Relaxed crystal structures

Cu2SnS3 (Cc), relaxed in PBE:
{"group": "Cc", "cell": {"a": 6.707, "b": 11.62, "c": 6.736, "beta": 109.69}, "sites": [["Cu", "4a", 0.371, 0.2529, 0.616], ["Cu", "4a", 0.3815, 0.4184, 0.1152], ["Sn", "4a", 0.3609, 0.0925, 0.0988], ["S", "4a", 0.0114, 0.4079, 0], ["S", "4a", 0.9735, 0.0844, 0.9793], ["S", "4a", 0.5057, 0.2615, 0.9795]]}

Cu2HgSnS4 (I-42m), relaxed in PBE:
{"group": "I-42m", "cell": {"a": 5.638, "c": 11.067}, "sites": [["Hg", "2a", 0, 0, 0], ["Sn", "2b", 0, 0, 0.5], ["Cu", "4d", 0, 0.5, 0.25], ["S", "8i", 0.2593, 0.2593, 0.1419]]}

Co3InSnS2 (R-3m), relaxed in PBE:
{"group": "R-3m", "cell": {"a": 5.382, "c": 13.265}, "sites": [["Sn", "3a", 0, 0, 0], ["In", "3b", 0, 0, 0.5], ["Co", "9d", 0.5, 0, 0.5], ["S", "6c", 0, 0, 0.2784]]}

PbSnS2 (P4/mmm), relaxed in PBE:
{"group": "P4/mmm", "cell": {"a": 4.196, "c": 5.934}, "sites": [["Sn", "1a", 0, 0, 0], ["Pb", "1d", 0.5, 0.5, 0.5], ["S", "1c", 0.5, 0.5, 0], ["S", "1b", 0, 0, 0.5]]}

Cu2CdSnS4 (I-42m), relaxed in PBE:
{"group": "I-42m", "cell": {"a": 5.628, "c": 11.015}, "sites": [["Cd", "2a", 0, 0, 0], ["Sn", "2b", 0, 0, 0.5], ["Cu", "4d", 0, 0.5, 0.25], ["S", "8i", 0.2573, 0.2573, 0.1404]]}

Ag2HgSnS4 (I-42m), relaxed in PBE:
{"group": "I-42m", "cell": {"a": 5.831, "c": 11.952}, "sites": [["Hg", "2a", 0, 0, 0], ["Sn", "2b", 0, 0, 0.5], ["Ag", "4d", 0, 0.5, 0.25], ["S", "8i", 0.2616, 0.2616, 0.1236]]}

Ag2ZnSnS4 (I-42m), relaxed in PBE:
{"group": "I-42m", "cell": {"a": 5.566, "c": 12.164}, "sites": [["Zn", "2a", 0, 0, 0], ["Sn", "2b", 0, 0, 0.5], ["Ag", "4d", 0, 0.5, 0.25], ["S", "8i", 0.2443, 0.2443, 0.1159]]}

Ag2SnSeS2 (Cc), relaxed in PBE:
{"group": "Cc", "cell": {"a": 7.201, "b": 12.743, "c": 7.172, "beta": 107.85}, "sites": [["Ag", "4a", 0.368, 0.2369, 0.6435], ["Ag", "4a", 0.375, 0.4029, 0.125], ["Sn", "4a", 0.3537, 0.0839, 0.1168], ["S", "4a", -0.0109, 0.4238, -0.0097], ["Se", "4a", -0.0164, 0.0858, 0.0149], ["S", "4a", 0.4953, 0.2364, 0.0132]]}

Ag2HgSnS4 (Pmn21), relaxed in PBE:
{"group": "Pmn2_1", "cell": {"a": 8.187, "b": 7.258, "c": 6.845}, "sites": [["Ag", "4b", 0.2529, 0.331, 0], ["Hg", "2a", 0, 0.8503, -0.0111], ["Sn", "2a", 0, 0.1669, 0.4896], ["S", "4b", 0.2418, 0.3348, 0.3726], ["S", "2a", 0, 0.1789, 0.8478], ["S", "2a", 0, 0.8493, 0.3704]]}

Ag2HgSnS4 (I-4), relaxed in PBE:
{"group": "I-4", "cell": {"a": 5.921, "c": 11.612}, "sites": [["Ag", "2a", 0, 0, 0], ["Sn", "2b", 0, 0, 0.5], ["Ag", "2c", 0, 0.5, 0.25], ["Hg", "2d", 0, 0.5, 0.75], ["S", "8g", 0.256, 0.2618, 0.1207]]}

PbSnS2 (R-3m), relaxed in PBE:
{"group": "R-3m", "cell": {"a": 4.193, "c": 20.554}, "sites": [["Pb", "3a", 0, 0, 0], ["Sn", "3b", 0, 0, 0.5], ["S", "6c", 0, 0, 0.2473]]}
